Relaxed structures: Ca3W2N6

Biaxial strain was applied to Ca3W2N6 in the (001) plane. Positive strain is tensile. Indices refer to the conventional cell of the ordered crystal (I4/mmm). The atoms and the rest of the lattice relaxed, so that the only stress is the imposed one.

Ca3W2N6 (I4/mmm), -1.2% biaxial strain in the (001) plane, relaxed in r2SCAN:
{"group": "I4/mmm", "cell": {"a": 3.838, "c": 19.859}, "sites": [["Ca", "2a", 0, 0, 0], ["Ca", "4e", 0, 0, 0.1837], ["N", "4e", 0, 0, 0.3046], ["N", "8g", 0, 0.5, 0.0826], ["W", "4e", 0, 0, 0.396]]}

Ca3W2N6 (I4/mmm), -1.2% biaxial strain in the (001) plane, relaxed in PBEsol:
{"group": "I4/mmm", "cell": {"a": 3.826, "c": 19.718}, "sites": [["Ca", "2a", 0, 0, 0], ["Ca", "4e", 0, 0, 0.1837], ["N", "4e", 0, 0, 0.3041], ["N", "8g", 0, 0.5, 0.0821], ["W", "4e", 0, 0, 0.3964]]}

Ca3W2N6 (I4/mmm), -1.2% biaxial strain in the (001) plane, relaxed in HSE06:
{"group": "I4/mmm", "cell": {"a": 3.832, "c": 19.863}, "sites": [["Ca", "2a", 0, 0, 0], ["Ca", "4e", 0, 0, 0.1835], ["N", "4e", 0, 0, 0.3048], ["N", "8g", 0, 0.5, 0.083], ["W", "4e", 0, 0, 0.3956]]}

Ca3W2N6 (I4/mmm), -2.4% biaxial strain in the (001) plane, relaxed in r2SCAN:
{"group": "I4/mmm", "cell": {"a": 3.792, "c": 20.07}, "sites": [["Ca", "2a", 0, 0, 0], ["Ca", "4e", 0, 0, 0.1852], ["N", "4e", 0, 0, 0.305], ["N", "8g", 0, 0.5, 0.0816], ["W", "4e", 0, 0, 0.3959]]}

Ca3W2N6 (I4/mmm), -2.4% biaxial strain in the (001) plane, relaxed in PBEsol:
{"group": "I4/mmm", "cell": {"a": 3.78, "c": 19.939}, "sites": [["Ca", "2a", 0, 0, 0], ["Ca", "4e", 0, 0, 0.1853], ["N", "4e", 0, 0, 0.3045], ["N", "8g", 0, 0.5, 0.0811], ["W", "4e", 0, 0, 0.3962]]}

Ca3W2N6 (I4/mmm), -2.4% biaxial strain in the (001) plane, relaxed in HSE06:
{"group": "I4/mmm", "cell": {"a": 3.785, "c": 20.069}, "sites": [["Ca", "2a", 0, 0, 0], ["Ca", "4e", 0, 0, 0.185], ["N", "4e", 0, 0, 0.3053], ["N", "8g", 0, 0.5, 0.082], ["W", "4e", 0, 0, 0.3956]]}

Ca3W2N6 (I4/mmm), -3.6% biaxial strain in the (001) plane, relaxed in r2SCAN:
{"group": "I4/mmm", "cell": {"a": 3.745, "c": 20.311}, "sites": [["Ca", "2a", 0, 0, 0], ["Ca", "4e", 0, 0, 0.1869], ["N", "4e", 0, 0, 0.3054], ["N", "8g", 0, 0.5, 0.0807], ["W", "4e", 0, 0, 0.3957]]}

Ca3W2N6 (I4/mmm), -3.6% biaxial strain in the (001) plane, relaxed in PBEsol:
{"group": "I4/mmm", "cell": {"a": 3.733, "c": 20.189}, "sites": [["Ca", "2a", 0, 0, 0], ["Ca", "4e", 0, 0, 0.187], ["N", "4e", 0, 0, 0.3048], ["N", "8g", 0, 0.5, 0.0802], ["W", "4e", 0, 0, 0.3959]]}

Ca3W2N6 (I4/mmm), -3.6% biaxial strain in the (001) plane, relaxed in HSE06:
{"group": "I4/mmm", "cell": {"a": 3.739, "c": 20.301}, "sites": [["Ca", "2a", 0, 0, 0], ["Ca", "4e", 0, 0, 0.1867], ["N", "4e", 0, 0, 0.3057], ["N", "8g", 0, 0.5, 0.081], ["W", "4e", 0, 0, 0.3955]]}

Ca3W2N6 (I4/mmm), -3.6% biaxial strain in the (001) plane, other dimensions held, relaxed in r2SCAN:
{"group": "I4/mmm", "cell": {"a": 3.745, "c": 19.676}, "sites": [["Ca", "2a", 0, 0, 0], ["Ca", "4e", 0, 0, 0.1853], ["N", "4e", 0, 0, 0.304], ["N", "8g", 0, 0.5, 0.0804], ["W", "4e", 0, 0, 0.3964]]}

Ca3W2N6 (I4/mmm), -3.6% biaxial strain in the (001) plane, other dimensions held, relaxed in PBEsol:
{"group": "I4/mmm", "cell": {"a": 3.733, "c": 19.521}, "sites": [["Ca", "2a", 0, 0, 0], ["Ca", "4e", 0, 0, 0.1852], ["N", "4e", 0, 0, 0.3034], ["N", "8g", 0, 0.5, 0.0798], ["W", "4e", 0, 0, 0.3968]]}

Ca3W2N6 (I4/mmm), -3.6% biaxial strain in the (001) plane, other dimensions held, relaxed in HSE06:
{"group": "I4/mmm", "cell": {"a": 3.739, "c": 19.68}, "sites": [["Ca", "2a", 0, 0, 0], ["Ca", "4e", 0, 0, 0.1853], ["N", "4e", 0, 0, 0.3043], ["N", "8g", 0, 0.5, 0.0807], ["W", "4e", 0, 0, 0.3962]]}
